Relaxed point defects in ZnGa2TeSe3 (P1)

Each is one defect in a periodic cell, named by the atoms that it adds and removes. Nearby atoms may have rearranged, and its site needn't be the most stable one. Unless it was free, the lattice is the bulk crystal's, which may come from another functional.

One Se vacancy (Ga14Se20Te7Zn7, charge +2), relaxed in r2SCAN+rVV10:
48
Lattice="2.8652 8.5034 5.568 8.522 -2.7653 -5.6343 0.1426 5.5865 -11.0829" pbc="T T T"
Ga 8.643 5.642 -13.87
Se 7.226 4.105 -12.631
Se 10.131 7.097 -12.639
Ga 8.689 2.853 -11.159
Zn 5.831 5.468 -11.164
Ga 8.697 8.42 -11.199
Se 4.314 4.209 -9.656
Se 9.928 9.853 -9.657
Te 7.336 1.277 -9.608
Te 1.739 6.813 -9.572
Te 7.386 6.864 -9.59
Ga 5.761 8.425 -8.301
Ga 5.802 2.859 -8.228
Se 10.05 6.988 -7.06
Se 7.31 9.902 -7.074
Se 4.3 1.365 -7.036
Se 1.552 4.297 -7.03
Se 7.282 4.318 -6.999
Se 4.365 6.916 -7.03
Ga 5.793 0.094 -5.635
Zn 2.894 2.83 -5.621
Zn 8.621 2.814 -5.558
Ga 5.86 5.674 -5.576
Zn 2.877 8.276 -5.633
Zn 8.647 8.37 -5.608
Zn 8.075 -2.532 -5.317
Ga 6.233 10.867 -5.227
Se 1.353 1.548 -4.114
Se 7.091 1.487 -4.143
Se 1.431 7.073 -4.072
Se 7.129 7.138 -4.123
Te 4.492 4.117 -4.011
Te 10.244 4.171 -3.96
Te 4.417 9.66 -3.991
Ga 3.175 0.473 -3.128
Ga 8.529 5.71 -2.76
Ga 2.879 5.687 -2.711
Ga 2.925 11.325 -2.636
Se 7.116 4.203 -1.491
Se 10.017 7.227 -1.538
Se 4.363 1.522 -1.39
Se 1.446 4.179 -1.447
Se 4.383 7.129 -1.446
Zn 5.67 5.583 -0.052
Ga 2.889 2.918 -0.01
Ga 2.995 8.472 0.012
Se 4.218 4.313 1.475
Te 7.293 6.974 1.528

One Se vacancy (Ga14Se20Te7Zn7, charge -2), relaxed in r2SCAN+rVV10:
48
Lattice="2.8652 8.5034 5.568 8.522 -2.7653 -5.6343 0.1426 5.5865 -11.0829" pbc="T T T"
Ga 8.632 5.571 -13.869
Se 7.19 4.096 -12.602
Se 10.129 7.032 -12.619
Ga 8.68 2.807 -11.185
Zn 5.741 5.545 -11.152
Ga 8.81 8.508 -11.178
Se 10.335 9.977 -10.014
Se 4.363 4.196 -9.684
Te 7.426 6.913 -9.654
Te 7.38 1.257 -9.557
Te 1.756 6.832 -9.568
Ga 5.771 2.882 -8.301
Ga 5.894 8.454 -8.224
Se 1.541 4.268 -7.059
Se 10.043 7.04 -7.132
Se 4.335 1.363 -7.019
Se 7.297 4.283 -6.962
Se 4.416 6.924 -7.012
Se 7.333 9.878 -6.996
Ga 5.615 11.6 -5.902
Zn 2.87 2.76 -5.641
Ga 5.868 5.653 -5.554
Zn 8.647 8.413 -5.613
Zn 8.614 2.77 -5.523
Zn 3.027 8.354 -5.525
Ga 5.604 0.037 -5.429
Se 1.371 1.522 -4.207
Se 7.086 1.459 -4.087
Se 1.488 7.018 -4.107
Se 7.158 7.112 -4.115
Te 4.481 4.075 -4.007
Te 10.227 4.217 -3.975
Te 4.64 9.72 -4.036
Ga 2.993 11.267 -2.813
Ga 2.889 5.648 -2.683
Ga 8.542 5.75 -2.684
Ga 2.189 0.045 -2.252
Se 4.197 1.432 -1.461
Se 1.503 4.142 -1.36
Se 7.117 4.22 -1.444
Se 4.368 7.088 -1.419
Se 9.893 7.208 -1.337
Ga 2.992 8.561 -0.029
Ga 3.025 2.866 0.063
Zn 5.732 5.633 0.061
Se 4.28 4.299 1.543
Te 6.995 7.118 1.768
Zn 3.259 8.428 5.073

One Se vacancy (Ga14Se20Te7Zn7, charge +1, atomic moments summing to 0.5 μB), relaxed in r2SCAN+rVV10:
48
Lattice="2.8652 8.5034 5.568 8.522 -2.7653 -5.6343 0.1426 5.5865 -11.0829" pbc="T T T"
Zn 8.271 3.001 -16.412
Ga 8.66 5.631 -13.843
Se 7.234 4.101 -12.613
Se 10.15 7.081 -12.606
Ga 8.702 2.835 -11.157
Ga 8.712 8.42 -11.18
Zn 5.831 5.45 -11.11
Se 4.318 4.225 -9.665
Te 7.333 1.272 -9.604
Te 1.754 6.805 -9.553
Te 7.404 6.865 -9.58
Se 9.96 9.836 -9.645
Ga 5.755 2.866 -8.285
Ga 5.802 8.439 -8.268
Se 4.304 1.346 -7.031
Se 1.543 4.254 -7.018
Se 7.263 4.292 -6.999
Se 4.369 6.93 -7.013
Se 10.032 6.987 -7.034
Se 7.268 9.905 -7.033
Ga 5.815 11.377 -5.669
Ga 5.791 0.087 -5.621
Zn 2.907 2.804 -5.611
Zn 8.614 2.81 -5.562
Ga 5.86 5.671 -5.581
Zn 8.595 8.42 -5.605
Zn 2.957 8.325 -5.544
Se 1.37 1.509 -4.099
Se 7.109 1.469 -4.131
Se 1.454 7.057 -4.072
Se 7.125 7.124 -4.111
Te 4.503 4.102 -4.006
Te 10.248 4.153 -3.954
Te 4.553 9.735 -4.032
Ga 3.145 0.388 -3.062
Ga 8.536 5.706 -2.762
Ga 2.889 5.672 -2.708
Ga 2.953 11.239 -2.664
Se 7.131 4.198 -1.485
Se 10.027 7.203 -1.516
Se 4.372 1.496 -1.388
Se 1.454 4.166 -1.437
Se 4.381 7.132 -1.448
Zn 5.67 5.578 -0.054
Ga 2.903 2.895 -0.006
Ga 2.98 8.466 0.014
Se 4.23 4.29 1.469
Te 7.306 6.945 1.53

One Se vacancy (Ga14Se20Te7Zn7, charge -1, atomic moments summing to 0.6 μB), relaxed in r2SCAN+rVV10:
48
Lattice="2.8652 8.5034 5.568 8.522 -2.7653 -5.6343 0.1426 5.5865 -11.0829" pbc="T T T"
Ga 8.622 5.583 -13.886
Se 7.199 4.099 -12.598
Se 10.113 7.056 -12.645
Ga 8.687 2.829 -11.165
Zn 5.793 5.577 -11.163
Ga 8.802 8.52 -11.184
Se 10.313 9.986 -9.986
Se 4.362 4.251 -9.675
Te 7.36 1.268 -9.557
Te 1.745 6.833 -9.582
Te 7.444 6.934 -9.624
Ga 5.736 2.848 -8.281
Ga 5.853 8.473 -8.262
Se 10.048 7.051 -7.109
Se 4.304 1.337 -6.997
Se 1.556 4.243 -6.999
Se 7.255 4.287 -6.998
Se 4.401 6.951 -7.018
Se 7.331 9.91 -7.033
Ga 5.805 11.498 -5.771
Zn 2.856 2.712 -5.552
Zn 8.581 2.775 -5.557
Ga 5.851 5.659 -5.564
Zn 2.974 8.365 -5.563
Zn 8.631 8.426 -5.598
Ga 5.652 0.019 -5.459
Se 1.369 1.454 -4.088
Se 7.073 1.466 -4.103
Se 1.484 7.051 -4.094
Se 7.14 7.12 -4.127
Te 4.608 9.776 -4.084
Te 4.481 4.09 -3.999
Te 10.197 4.192 -3.999
Ga 2.971 11.309 -2.771
Ga 2.89 5.669 -2.682
Ga 8.54 5.747 -2.713
Ga 2.314 -0.089 -2.25
Se 4.203 1.418 -1.469
Se 7.117 4.228 -1.46
Se 1.493 4.158 -1.381
Se 4.363 7.147 -1.445
Se 9.938 7.182 -1.379
Ga 3.003 2.866 0.034
Zn 5.721 5.655 0.012
Ga 2.986 8.555 0.009
Se 4.263 4.318 1.496
Te 7.066 7.061 1.727
Zn 3.249 8.38 5.111

One Se vacancy (Ga14Se20Te7Zn7, charge -3, atomic moments summing to 0.6 μB), loosely relaxed in r2SCAN+rVV10:
48
Lattice="2.8652 8.5034 5.568 8.522 -2.7653 -5.6343 0.1426 5.5865 -11.0829" pbc="T T T"
Ga 8.65 5.648 -13.85
Se 7.201 4.144 -12.606
Se 10.141 7.1 -12.571
Ga 8.682 2.831 -11.207
Zn 5.717 5.572 -11.173
Ga 8.796 8.528 -11.121
Se 10.197 9.997 -9.842
Se 4.348 4.223 -9.7
Te 7.381 1.277 -9.583
Te 7.396 6.906 -9.645
Te 1.72 6.881 -9.537
Ga 5.763 2.906 -8.327
Ga 5.885 8.463 -8.213
Se 1.54 4.276 -7.064
Se 10.028 7.016 -7.116
Se 4.37 1.387 -7.03
Se 7.298 4.298 -6.965
Se 4.402 6.939 -6.985
Se 7.296 9.889 -6.965
Ga 5.546 11.684 -5.904
Zn 2.857 2.738 -5.642
Zn 8.632 8.411 -5.62
Ga 5.715 -0.013 -5.53
Zn 8.635 2.783 -5.535
Ga 5.868 5.654 -5.542
Zn 3.013 8.383 -5.504
Se 1.397 1.5 -4.192
Se 7.103 1.483 -4.123
Se 1.485 7.022 -4.102
Se 7.177 7.096 -4.097
Te 4.475 4.069 -4.005
Te 10.258 4.201 -3.998
Te 4.615 9.756 -4.024
Ga 2.954 11.271 -2.778
Ga 2.895 5.652 -2.681
Ga 8.604 5.742 -2.684
Se 4.11 1.346 -1.488
Se 7.148 4.218 -1.457
Se 1.503 4.145 -1.379
Se 4.378 7.093 -1.43
Se 10.031 7.193 -1.434
Ga 3.016 2.827 0.031
Zn 5.778 5.652 0.048
Ga 3.023 8.578 -0.023
Se 4.301 4.282 1.493
Te 7.1 7.148 1.661
Ga 4.957 8.252 3.334
Zn 3.225 8.296 5.198

One Te vacancy (Ga14Se21Te6Zn7, charge +2), relaxed in r2SCAN+rVV10:
48
Lattice="2.8652 8.5034 5.568 8.522 -2.7653 -5.6343 0.1426 5.5865 -11.0829" pbc="T T T"
Ga 8.299 5.958 -13.484
Se 7.213 4.088 -12.573
Se 10.121 7.125 -12.556
Ga 8.753 2.813 -11.129
Ga 8.707 8.532 -11.064
Zn 5.806 5.474 -11.023
Te 7.346 1.274 -9.585
Se 4.274 4.262 -9.599
Se 10.033 9.968 -9.613
Te 7.414 6.898 -9.532
Ga 5.738 2.841 -8.274
Ga 5.807 8.451 -8.214
Se 4.32 1.305 -7.031
Se 1.594 4.321 -7.049
Se 7.239 4.295 -7.038
Se 4.321 6.943 -7.046
Se 10.052 7.022 -7.05
Se 7.294 9.925 -6.994
Se 4.494 12.589 -6.949
Zn 8.649 2.831 -5.653
Ga 5.749 -0.022 -5.607
Zn 2.892 2.755 -5.628
Ga 5.837 5.671 -5.603
Zn 8.621 8.397 -5.589
Zn 2.96 8.318 -5.526
Ga 5.939 11.268 -5.497
Se 7.15 1.441 -4.233
Se 1.407 1.474 -4.121
Se 7.1 7.129 -4.132
Te 4.499 4.088 -4.034
Te 10.182 4.155 -4.043
Se 1.442 7.082 -4.048
Te 4.541 9.713 -3.981
Ga 2.795 0.047 -2.792
Ga 8.514 5.71 -2.796
Ga 2.913 5.688 -2.749
Ga 2.978 11.294 -2.646
Se 4.371 1.369 -1.452
Se 1.505 4.1 -1.465
Se 7.12 4.2 -1.46
Se 10.04 7.154 -1.511
Se 4.377 7.117 -1.44
Zn 11.078 5.309 -0.365
Ga 3.354 3.155 -0.33
Zn 5.712 5.643 -0.017
Ga 2.994 8.5 0.009
Se 4.207 4.308 1.516
Te 7.313 6.942 1.579

One Te vacancy (Ga14Se21Te6Zn7, charge -2), relaxed in r2SCAN+rVV10:
48
Lattice="2.8652 8.5034 5.568 8.522 -2.7653 -5.6343 0.1426 5.5865 -11.0829" pbc="T T T"
Ga 8.627 5.077 -14.206
Se 9.958 6.838 -12.795
Se 7.071 3.994 -12.549
Ga 8.626 2.825 -11.172
Zn 5.788 5.538 -11.175
Ga 8.818 8.367 -11.227
Zn 0.995 6.618 -10.582
Se 10.112 9.861 -9.869
Se 4.297 4.27 -9.632
Te 7.391 6.892 -9.594
Te 7.328 1.243 -9.55
Ga 5.73 2.864 -8.279
Ga 5.753 8.474 -8.33
Se 4.273 1.364 -7.04
Se 1.479 4.253 -7.049
Se 7.244 4.268 -6.988
Se 4.376 6.934 -7.034
Se 10.023 7.013 -6.993
Se 7.179 9.954 -7.016
Se 4.414 13.046 -6.596
Zn 2.898 8.386 -5.673
Ga 5.752 0.076 -5.601
Zn 8.575 2.709 -5.572
Zn 2.844 2.784 -5.603
Ga 5.857 5.667 -5.566
Zn 8.559 8.47 -5.589
Ga 5.82 11.373 -5.533
Se 1.438 1.444 -4.082
Se 7.1 1.392 -4.122
Se 1.451 7.078 -4.15
Se 7.179 7.081 -4.083
Te 4.457 4.13 -4.016
Te 10.205 4.116 -3.986
Te 4.497 9.701 -4.041
Ga 2.898 0.053 -2.667
Ga 2.852 5.73 -2.709
Ga 2.84 11.281 -2.749
Ga 8.678 5.737 -2.638
Se 4.47 1.517 -1.563
Se 7.186 4.195 -1.496
Se 1.519 4.219 -1.446
Se 4.38 7.133 -1.426
Se 10.108 7.21 -1.324
Ga 2.767 2.511 -0.024
Zn 5.648 5.497 -0.033
Ga 2.99 8.48 0.065
Se 4.135 4.169 1.373
Te 7.235 6.941 1.499

One Te vacancy (Ga14Se21Te6Zn7, charge +1, atomic moments summing to 0.6 μB), relaxed in r2SCAN+rVV10:
48
Lattice="2.8652 8.5034 5.568 8.522 -2.7653 -5.6343 0.1426 5.5865 -11.0829" pbc="T T T"
Ga 8.257 5.964 -13.478
Se 7.202 4.069 -12.575
Se 10.096 7.128 -12.568
Ga 8.748 2.819 -11.135
Ga 8.694 8.522 -11.06
Zn 5.78 5.468 -11.028
Te 7.351 1.277 -9.577
Se 4.275 4.252 -9.575
Se 10.041 9.951 -9.61
Te 7.375 6.918 -9.521
Ga 5.742 2.838 -8.255
Ga 5.767 8.5 -8.217
Se 4.327 1.3 -7.011
Se 1.596 4.291 -7.022
Se 7.234 4.294 -7.013
Se 4.325 6.943 -7.031
Se 10.045 7.025 -7.03
Se 7.3 9.922 -6.968
Se 4.481 12.564 -6.939
Zn 8.691 2.802 -5.684
Ga 5.745 -0.042 -5.583
Zn 2.905 2.737 -5.584
Ga 5.822 5.67 -5.589
Zn 2.948 8.329 -5.55
Zn 8.619 8.407 -5.564
Ga 5.939 11.268 -5.485
Se 7.158 1.442 -4.254
Se 1.42 1.445 -4.096
Se 1.424 7.111 -4.08
Se 7.105 7.12 -4.119
Te 4.48 4.112 -4.006
Te 10.182 4.159 -4.046
Te 4.534 9.699 -3.98
Ga 2.823 0.01 -2.764
Ga 8.528 5.707 -2.781
Ga 2.835 5.694 -2.734
Ga 2.979 11.279 -2.636
Se 4.404 1.277 -1.489
Se 1.494 4.103 -1.477
Se 7.131 4.201 -1.459
Se 4.355 7.128 -1.456
Se 10.054 7.157 -1.501
Ga 3.753 3.485 -0.675
Zn 11.092 5.31 -0.355
Zn 5.596 5.574 -0.003
Ga 3.004 8.5 0.013
Te 7.268 6.891 1.523
Se 4.139 4.303 1.609

One Te vacancy (Ga14Se21Te6Zn7, charge -1, atomic moments summing to 0.6 μB), relaxed in r2SCAN+rVV10:
48
Lattice="2.8652 8.5034 5.568 8.522 -2.7653 -5.6343 0.1426 5.5865 -11.0829" pbc="T T T"
Ga 8.698 5.255 -14.178
Se 10.045 6.879 -12.763
Se 7.17 4.021 -12.637
Ga 8.664 2.812 -11.199
Zn 5.841 5.524 -11.212
Ga 8.83 8.414 -11.219
Zn 0.865 6.516 -10.635
Se 10.126 9.904 -9.84
Se 4.343 4.273 -9.675
Te 7.325 1.258 -9.59
Te 7.417 6.896 -9.616
Ga 5.737 2.86 -8.283
Ga 5.775 8.441 -8.305
Se 4.283 1.348 -7.052
Se 1.525 4.265 -7.077
Se 7.245 4.274 -6.991
Se 4.376 6.909 -7.029
Se 10.013 7.013 -7.022
Se 7.186 9.963 -7.027
Se 4.384 13.028 -6.616
Ga 5.734 0.065 -5.593
Zn 8.555 2.75 -5.553
Zn 2.852 2.77 -5.63
Ga 5.853 5.654 -5.553
Zn 2.931 8.342 -5.628
Zn 8.555 8.454 -5.607
Ga 5.827 11.37 -5.532
Se 1.421 1.449 -4.112
Se 7.083 1.4 -4.098
Se 1.459 7.035 -4.123
Se 7.17 7.085 -4.087
Te 4.459 4.088 -4.012
Te 10.199 4.136 -3.991
Te 4.503 9.716 -4.021
Ga 2.846 0.057 -2.688
Ga 2.851 5.66 -2.689
Ga 2.855 11.298 -2.733
Ga 8.654 5.741 -2.647
Se 4.372 1.514 -1.487
Se 7.175 4.193 -1.492
Se 1.455 4.156 -1.408
Se 4.357 7.095 -1.43
Se 10.094 7.221 -1.333
Ga 2.756 2.593 0.034
Zn 5.636 5.492 -0.029
Ga 2.976 8.484 0.035
Se 4.127 4.16 1.423
Te 7.217 6.941 1.521

One Zn vacancy (Ga14Se21Te7Zn6, charge -2), relaxed in r2SCAN+rVV10:
48
Lattice="2.8652 8.5034 5.568 8.522 -2.7653 -5.6343 0.1426 5.5865 -11.0829" pbc="T T T"
Ga 8.706 5.648 -13.912
Se 7.241 4.167 -12.597
Se 10.107 7.123 -12.577
Ga 8.677 2.844 -11.173
Zn 5.798 5.559 -11.157
Ga 8.8 8.55 -11.07
Se 4.328 4.233 -9.682
Te 1.557 6.811 -9.697
Se 10.109 9.984 -9.734
Te 7.354 1.255 -9.582
Te 7.392 6.917 -9.585
Ga 5.728 2.84 -8.303
Ga 5.794 8.482 -8.272
Se 4.316 1.348 -7.013
Se 1.518 4.22 -6.996
Se 7.217 4.283 -7.021
Se 4.34 6.96 -7.039
Se 10.052 6.994 -7.018
Se 7.279 9.918 -6.999
Se 4.413 12.698 -6.875
Ga 5.84 0.017 -5.649
Zn 2.862 2.731 -5.578
Zn 8.569 2.78 -5.588
Ga 5.819 5.685 -5.597
Zn 2.944 8.384 -5.565
Zn 8.603 8.403 -5.594
Ga 5.849 11.331 -5.608
Se 1.436 1.416 -4.073
Se 7.064 1.495 -4.137
Se 1.469 7.058 -4.085
Se 7.106 7.11 -4.131
Te 4.475 4.109 -4.017
Te 10.134 4.168 -4.008
Te 4.545 9.729 -3.99
Ga 2.83 -0.03 -2.662
Ga 2.883 5.677 -2.681
Ga 8.557 5.786 -2.673
Ga 2.859 11.311 -2.742
Se 4.328 1.505 -1.463
Se 7.143 4.192 -1.464
Se 1.499 4.163 -1.405
Se 4.377 7.118 -1.411
Se 10.049 7.124 -1.429
Zn 5.736 5.59 -0.004
Ga 2.918 2.791 0.071
Ga 2.988 8.48 0.062
Se 4.23 4.306 1.463
Te 7.325 6.993 1.529

One Zn vacancy (Ga14Se21Te7Zn6, charge -1, atomic moments summing to 0.6 μB), relaxed in r2SCAN+rVV10:
48
Lattice="2.8652 8.5034 5.568 8.522 -2.7653 -5.6343 0.1426 5.5865 -11.0829" pbc="T T T"
Ga 8.647 5.601 -13.93
Se 7.22 4.123 -12.604
Se 10.103 7.06 -12.623
Ga 8.678 2.832 -11.165
Zn 5.817 5.558 -11.162
Ga 8.795 8.525 -11.111
Se 10.124 9.951 -9.772
Se 4.361 4.221 -9.684
Te 1.677 6.724 -9.677
Te 7.351 1.257 -9.575
Te 7.406 6.912 -9.584
Ga 5.738 2.828 -8.274
Ga 5.798 8.468 -8.275
Se 4.281 1.349 -7.021
Se 1.516 4.234 -7.009
Se 7.234 4.284 -7.012
Se 4.334 6.954 -7.045
Se 10.03 6.99 -7.022
Se 7.251 9.939 -7.005
Se 4.406 12.935 -6.693
Ga 5.779 0.019 -5.649
Zn 2.85 2.747 -5.588
Zn 8.582 2.793 -5.566
Ga 5.825 5.668 -5.593
Zn 2.938 8.369 -5.562
Zn 8.599 8.415 -5.591
Ga 5.838 11.345 -5.587
Se 7.068 1.464 -4.151
Se 1.426 1.438 -4.077
Se 1.466 7.046 -4.079
Se 7.119 7.102 -4.13
Te 4.471 4.103 -4.023
Te 10.169 4.172 -3.985
Te 4.53 9.736 -3.996
Ga 2.845 0.023 -2.685
Ga 2.883 5.666 -2.68
Ga 8.579 5.782 -2.662
Ga 2.851 11.303 -2.725
Se 4.38 1.526 -1.493
Se 7.141 4.196 -1.478
Se 1.474 4.147 -1.407
Se 4.365 7.123 -1.421
Se 10.048 7.16 -1.4
Ga 2.959 2.818 -0.003
Zn 5.715 5.589 -0.027
Ga 2.983 8.492 0.057
Se 4.221 4.293 1.465
Te 7.293 6.974 1.543

One Ga vacancy (Ga13Se21Te7Zn7, charge -3), relaxed in r2SCAN+rVV10:
48
Lattice="2.8652 8.5034 5.568 8.522 -2.7653 -5.6343 0.1426 5.5865 -11.0829" pbc="T T T"
Ga 8.665 5.545 -13.95
Se 7.201 4.125 -12.579
Se 10.077 7.105 -12.633
Ga 8.69 2.87 -11.172
Zn 5.759 5.618 -11.234
Ga 8.739 8.461 -11.143
Zn 0.249 5.532 -11.013
Te 1.796 7.065 -9.729
Se 10.058 9.92 -9.702
Te 7.383 1.274 -9.555
Se 4.335 4.257 -9.649
Te 7.387 6.918 -9.57
Ga 5.763 8.601 -8.356
Ga 5.734 2.849 -8.286
Se 4.326 1.325 -7.012
Se 1.565 4.248 -6.987
Se 7.194 4.298 -6.996
Se 4.386 7.008 -7.037
Se 10.065 7.026 -7.01
Se 7.295 9.939 -6.968
Se 4.412 12.56 -6.986
Zn 8.573 2.689 -5.681
Ga 5.802 0.028 -5.567
Ga 5.784 5.687 -5.575
Zn 2.928 8.387 -5.621
Zn 8.626 8.446 -5.564
Zn 2.888 2.728 -5.546
Ga 5.898 11.334 -5.548
Se 1.452 1.389 -4.072
Se 7.046 1.492 -4.117
Te 10.139 4.142 -4.062
Se 1.474 7.093 -4.123
Se 7.142 7.102 -4.123
Te 4.444 4.138 -3.975
Te 4.535 9.727 -4.003
Ga 8.565 5.703 -2.725
Ga 2.939 11.302 -2.679
Ga 2.935 0.016 -2.646
Ga 2.761 5.656 -2.613
Se 7.135 4.195 -1.478
Se 4.378 7.131 -1.463
Se 10.038 7.148 -1.463
Se 4.177 1.48 -1.346
Se 1.548 4.151 -1.336
Zn 5.603 5.534 0.022
Ga 3.03 8.463 0.039
Se 4.186 4.202 1.361
Te 7.278 6.931 1.484

One Ga vacancy (Ga13Se21Te7Zn7, charge -2, atomic moments summing to 0.6 μB), loosely relaxed in r2SCAN+rVV10:
48
Lattice="2.8652 8.5034 5.568 8.522 -2.7653 -5.6343 0.1426 5.5865 -11.0829" pbc="T T T"
Ga 8.721 5.637 -13.976
Se 7.272 4.167 -12.643
Se 10.141 7.113 -12.616
Zn 5.787 5.632 -11.271
Ga 8.7 2.879 -11.176
Ga 8.753 8.469 -11.151
Zn 0.231 5.531 -11.092
Se 4.376 4.241 -9.704
Te 1.907 6.976 -9.714
Se 10.083 9.944 -9.721
Te 7.375 1.281 -9.592
Te 7.395 6.915 -9.586
Ga 5.745 2.849 -8.287
Ga 5.762 8.574 -8.341
Se 4.33 1.327 -7.021
Se 1.579 4.284 -7.017
Se 7.178 4.323 -6.994
Se 4.388 6.996 -7.006
Se 10.066 7.032 -7.029
Se 7.302 9.928 -6.989
Se 4.403 12.541 -7.004
Zn 8.553 2.748 -5.675
Ga 5.799 0.039 -5.57
Zn 2.897 2.74 -5.569
Zn 2.941 8.363 -5.567
Zn 8.619 8.434 -5.578
Ga 5.901 11.309 -5.564
Ga 5.772 5.669 -5.536
Se 1.443 1.404 -4.1
Se 7.052 1.509 -4.112
Te 10.136 4.15 -4.06
Se 1.474 7.061 -4.08
Se 7.135 7.106 -4.118
Te 4.543 9.734 -3.984
Te 4.434 4.095 -3.944
Ga 2.892 0.016 -2.67
Ga 8.551 5.705 -2.725
Ga 2.947 11.316 -2.681
Ga 2.755 5.598 -2.572
Se 7.13 4.204 -1.459
Se 10.034 7.175 -1.484
Se 4.351 7.09 -1.448
Se 1.447 4.114 -1.326
Se 4.018 1.482 -1.223
Zn 5.594 5.528 0.049
Ga 3.015 8.468 0.027
Se 4.17 4.198 1.403
Te 7.283 6.949 1.501

One interstitial Se atom (Ga14Se22Te7Zn7, charge -2), loosely relaxed in r2SCAN+rVV10:
50
Lattice="2.8652 8.5034 5.568 8.522 -2.7653 -5.6343 0.1426 5.5865 -11.0829" pbc="T T T"
Ga 8.681 5.573 -13.874
Se 10.086 7.123 -12.656
Se 7.289 3.994 -12.617
Ga 8.789 2.728 -11.223
Ga 8.69 8.465 -11.175
Zn 5.973 5.329 -11.065
Zn 11.509 11.25 -11.119
Se 9.986 9.9 -9.71
Te 7.462 1.181 -9.59
Se 4.393 4.156 -9.629
Te 7.443 6.879 -9.55
Te 1.784 6.732 -9.422
Ga 5.825 2.744 -8.289
Ga 5.815 8.505 -8.313
Se 4.375 1.276 -7.062
Se 1.556 4.105 -7.08
Se 9.997 6.87 -7.148
Se 4.409 6.959 -7.058
Se 7.218 4.303 -7.046
Se 7.318 9.893 -6.99
Se 4.446 12.687 -6.959
Zn 2.76 2.526 -5.659
Zn 2.958 8.395 -5.701
Ga 5.794 5.597 -5.593
Zn 8.707 8.31 -5.624
Ga 5.918 11.344 -5.608
Ga 5.696 -0.008 -5.485
Zn 8.4 2.974 -5.376
Se 1.528 7.064 -4.249
Se 7.093 7.115 -4.208
Se 7.074 1.412 -4.092
Te 4.399 3.956 -4.106
Te 4.532 9.748 -4.103
Te 9.978 4.307 -3.741
Ga 3.15 5.85 -2.918
Ga 2.862 11.194 -2.736
Ga 8.343 5.805 -2.574
Ga 2.637 0.49 -2.542
Se 1.667 2.678 -1.836
Se 4.784 7.254 -1.74
Se 6.982 4.195 -1.391
Se 9.912 7.171 -1.375
Se 4.678 1.296 -1.332
Se 2.025 5.585 -0.872
Ga 2.86 7.944 -0.293
Ga 3.121 2.594 -0.01
Zn 5.641 5.721 0.003
Se 4.082 9.593 1.059
Se 4.174 4.272 1.435
Te 7.121 7.099 1.661

One interstitial Se atom (Ga14Se22Te7Zn7, charge -1, atomic moments summing to 0.6 μB), loosely relaxed in r2SCAN+rVV10:
50
Lattice="2.8652 8.5034 5.568 8.522 -2.7653 -5.6343 0.1426 5.5865 -11.0829" pbc="T T T"
Ga 8.694 5.603 -13.909
Se 10.088 7.169 -12.685
Se 7.317 4.001 -12.647
Ga 8.779 2.751 -11.213
Ga 8.699 8.482 -11.175
Zn 6.009 5.276 -11.048
Se 9.998 9.929 -9.725
Se 4.365 4.171 -9.637
Te 7.452 6.889 -9.553
Te 7.469 1.218 -9.549
Te 1.786 6.705 -9.416
Ga 5.781 2.763 -8.288
Ga 5.825 8.494 -8.295
Se 4.357 1.27 -7.051
Se 9.964 6.979 -7.132
Se 1.575 4.133 -7.045
Se 7.125 4.367 -7.045
Se 4.377 7.002 -7.024
Se 7.31 9.916 -6.986
Se 4.444 12.629 -6.982
Zn 2.929 8.445 -5.674
Zn 2.868 2.627 -5.643
Zn 8.665 8.393 -5.571
Ga 5.898 11.316 -5.584
Ga 5.725 -0.035 -5.539
Zn 8.269 2.981 -5.467
Ga 5.744 5.663 -5.535
Zn 3.021 14.001 -5.508
Se 1.448 7.131 -4.223
Se 7.028 1.417 -4.109
Se 7.098 7.133 -4.144
Te 4.371 4.052 -4.007
Te 10.076 4.24 -4.006
Te 4.522 9.737 -4.05
Ga 2.929 5.861 -2.83
Ga 8.486 5.774 -2.683
Ga 2.877 11.261 -2.735
Ga 2.82 0.271 -2.592
Se 1.767 2.637 -1.832
Se 4.515 7.213 -1.585
Se 7.068 4.216 -1.478
Se 4.771 1.239 -1.371
Se 9.984 7.158 -1.426
Se 1.764 5.035 -0.939
Ga 2.917 8.352 -0.175
Ga 3.218 2.436 0.014
Zn 5.63 5.634 -0.027
Se 4.209 9.763 1.182
Se 4.187 4.206 1.399
Te 7.179 6.995 1.592

One interstitial Te atom (Ga14Se21Te8Zn7, charge -2), loosely relaxed in r2SCAN+rVV10:
50
Lattice="2.8652 8.5034 5.568 8.522 -2.7653 -5.6343 0.1426 5.5865 -11.0829" pbc="T T T"
Ga 8.685 5.571 -13.874
Se 10.087 7.121 -12.654
Se 7.294 3.995 -12.618
Ga 8.791 2.726 -11.226
Ga 8.682 8.456 -11.176
Zn 5.985 5.319 -11.05
Zn 11.51 11.25 -11.125
Se 9.981 9.904 -9.722
Te 7.406 1.184 -9.638
Se 4.383 4.159 -9.626
Te 7.44 6.88 -9.535
Te 1.784 6.709 -9.404
Ga 5.817 2.751 -8.287
Ga 5.816 8.506 -8.296
Se 9.996 6.879 -7.185
Se 4.38 1.275 -7.06
Se 1.561 4.092 -7.066
Se 7.235 4.293 -7.059
Se 4.402 6.954 -7.063
Se 7.322 9.906 -7.002
Se 4.439 12.656 -6.952
Zn 8.687 8.297 -5.669
Zn 2.956 8.391 -5.7
Zn 2.76 2.514 -5.648
Ga 5.797 5.586 -5.611
Ga 5.921 11.329 -5.599
Ga 5.701 -0.001 -5.484
Zn 8.421 3.002 -5.358
Se 1.53 7.057 -4.246
Se 7.089 7.11 -4.24
Se 7.09 1.415 -4.104
Te 4.402 3.959 -4.113
Te 4.531 9.741 -4.098
Te 9.966 4.329 -3.72
Ga 3.195 5.882 -2.924
Ga 2.865 11.207 -2.752
Ga 8.283 5.778 -2.574
Ga 2.676 0.414 -2.542
Te 1.556 2.793 -1.855
Se 4.84 7.264 -1.75
Se 6.944 4.162 -1.378
Se 9.859 7.134 -1.378
Se 4.683 1.283 -1.312
Se 2.072 5.664 -0.859
Ga 2.875 7.979 -0.324
Zn 5.639 5.723 0.01
Ga 3.168 2.596 0.056
Se 4.09 9.558 1.058
Se 4.185 4.294 1.477
Te 7.145 7.087 1.672
